Relaxed surfaces of SiMoGe (P4/nmm)

Miller indices refer to the conventional cell with roughly a = 3.3 Å, c = 8.0 Å. A slab's termination, or an adsorbate's site, needn't be the most stable one. Unless it was free, the lattice is the bulk crystal's, which may come from another functional.

A (001) slab (4 Ge, 4 Mo and 4 Si atoms), relaxed in r2SCAN:
12
Lattice="3.2589 0 0 0 3.2589 0 0 0 29.1291" pbc="T T F"
Ge 0.815 0.815 7.296
Mo 2.444 2.444 8.648
Si 0.815 0.815 9.89
Si 2.444 2.444 11.181
Mo 0.815 0.815 12.482
Ge 2.444 2.444 13.806
Ge 0.815 0.815 15.323
Mo 2.444 2.444 16.647
Si 0.815 0.815 17.948
Si 2.444 2.444 19.239
Mo 0.815 0.815 20.481
Ge 2.444 2.444 21.833

A (001) slab with H added as an adsorbate (16 Ge, 1 H, 16 Mo and 16 Si atoms), relaxed in r2SCAN with the first 24 atoms held:
49
Lattice="6.5178 0 0 0 6.5178 0 0 0 29.1291" pbc="T T F"
Ge 0.815 0.815 6.046
Ge 4.074 0.815 6.046
Ge 0.815 4.074 6.046
Ge 4.074 4.074 6.046
Mo 2.444 2.444 7.398
Mo 5.703 2.444 7.398
Mo 2.444 5.703 7.398
Mo 5.703 5.703 7.398
Si 0.815 0.815 8.64
Si 4.074 0.815 8.64
Si 0.815 4.074 8.64
Si 4.074 4.074 8.64
Si 2.444 2.444 9.931
Si 5.703 2.444 9.931
Si 2.444 5.703 9.931
Si 5.703 5.703 9.931
Mo 0.815 0.815 11.232
Mo 4.074 0.815 11.232
Mo 0.815 4.074 11.232
Mo 4.074 4.074 11.232
Ge 2.444 2.444 12.556
Ge 5.703 2.444 12.556
Ge 2.444 5.703 12.556
Ge 5.703 5.703 12.556
Ge 0.814 0.814 14.071
Ge 4.074 0.814 14.071
Ge 0.814 4.074 14.071
Ge 4.074 4.074 14.071
Mo 2.444 2.444 15.383
Mo 5.703 2.444 15.399
Mo 2.444 5.703 15.399
Mo 5.703 5.703 15.405
Si 0.817 0.817 16.691
Si 4.071 0.817 16.691
Si 0.817 4.071 16.691
Si 4.071 4.071 16.691
Si 2.444 2.444 17.954
Si 5.703 2.444 18.002
Si 2.444 5.703 18.002
Si 5.703 5.703 17.982
Mo 0.824 0.824 19.233
Mo 4.065 0.824 19.233
Mo 0.824 4.065 19.233
Mo 4.065 4.065 19.233
Ge 5.703 5.703 20.546
Ge 2.444 2.444 20.591
Ge 5.703 2.444 20.619
Ge 2.444 5.703 20.619
H 2.444 2.444 22.132

A (001) slab with H added as an adsorbate (16 Ge, 1 H, 16 Mo and 16 Si atoms), relaxed in r2SCAN with the first 24 atoms held:
49
Lattice="6.5178 0 0 0 6.5178 0 0 0 29.1291" pbc="T T F"
Ge 0.815 0.815 6.046
Ge 4.074 0.815 6.046
Ge 0.815 4.074 6.046
Ge 4.074 4.074 6.046
Mo 2.444 2.444 7.398
Mo 5.703 2.444 7.398
Mo 2.444 5.703 7.398
Mo 5.703 5.703 7.398
Si 0.815 0.815 8.64
Si 4.074 0.815 8.64
Si 0.815 4.074 8.64
Si 4.074 4.074 8.64
Si 2.444 2.444 9.931
Si 5.703 2.444 9.931
Si 2.444 5.703 9.931
Si 5.703 5.703 9.931
Mo 0.815 0.815 11.232
Mo 4.074 0.815 11.232
Mo 0.815 4.074 11.232
Mo 4.074 4.074 11.232
Ge 2.444 2.444 12.556
Ge 5.703 2.444 12.556
Ge 2.444 5.703 12.556
Ge 5.703 5.703 12.556
Ge 0.815 0.815 14.069
Ge 4.074 0.815 14.075
Ge 0.815 4.074 14.075
Ge 4.074 4.074 14.074
Mo 2.443 2.443 15.395
Mo 5.705 2.443 15.395
Mo 2.443 5.705 15.395
Mo 5.705 5.705 15.395
Si 0.815 0.815 16.68
Si 4.074 0.815 16.706
Si 0.815 4.074 16.706
Si 4.074 4.074 16.7
Si 2.441 2.441 17.999
Si 5.706 2.441 17.999
Si 2.441 5.706 17.999
Si 5.706 5.706 17.999
Mo 0.815 0.815 19.249
Mo 4.074 4.074 19.175
Mo 4.074 0.815 19.283
Mo 0.815 4.074 19.283
Ge 2.446 2.446 20.604
Ge 5.701 2.446 20.604
Ge 2.446 5.701 20.604
Ge 5.701 5.701 20.604
H 0.815 0.815 21.017

A (001) slab with Cl added as an adsorbate (1 Cl, 16 Ge, 16 Mo and 16 Si atoms), relaxed in r2SCAN with the first 24 atoms held:
49
Lattice="6.5178 0 0 0 6.5178 0 0 0 29.1291" pbc="T T F"
Ge 0.815 0.815 6.046
Ge 4.074 0.815 6.046
Ge 0.815 4.074 6.046
Ge 4.074 4.074 6.046
Mo 2.444 2.444 7.398
Mo 5.703 2.444 7.398
Mo 2.444 5.703 7.398
Mo 5.703 5.703 7.398
Si 0.815 0.815 8.64
Si 4.074 0.815 8.64
Si 0.815 4.074 8.64
Si 4.074 4.074 8.64
Si 2.444 2.444 9.931
Si 5.703 2.444 9.931
Si 2.444 5.703 9.931
Si 5.703 5.703 9.931
Mo 0.815 0.815 11.232
Mo 4.074 0.815 11.232
Mo 0.815 4.074 11.232
Mo 4.074 4.074 11.232
Ge 2.444 2.444 12.556
Ge 5.703 2.444 12.556
Ge 2.444 5.703 12.556
Ge 5.703 5.703 12.556
Ge 0.814 0.814 14.071
Ge 4.074 0.814 14.071
Ge 0.814 4.074 14.071
Ge 4.074 4.074 14.071
Mo 2.444 2.444 15.385
Mo 5.703 2.444 15.399
Mo 2.444 5.703 15.399
Mo 5.703 5.703 15.403
Si 0.815 0.815 16.693
Si 4.073 0.815 16.693
Si 0.815 4.073 16.693
Si 4.073 4.073 16.693
Si 2.444 2.444 17.941
Si 5.703 2.444 18.016
Si 2.444 5.703 18.016
Si 5.703 5.703 17.977
Mo 0.821 0.821 19.233
Mo 4.067 0.821 19.233
Mo 0.821 4.067 19.233
Mo 4.067 4.067 19.233
Ge 5.703 5.703 20.525
Ge 2.444 2.444 20.564
Ge 5.703 2.444 20.663
Ge 2.444 5.703 20.663
Cl 2.444 2.444 22.771
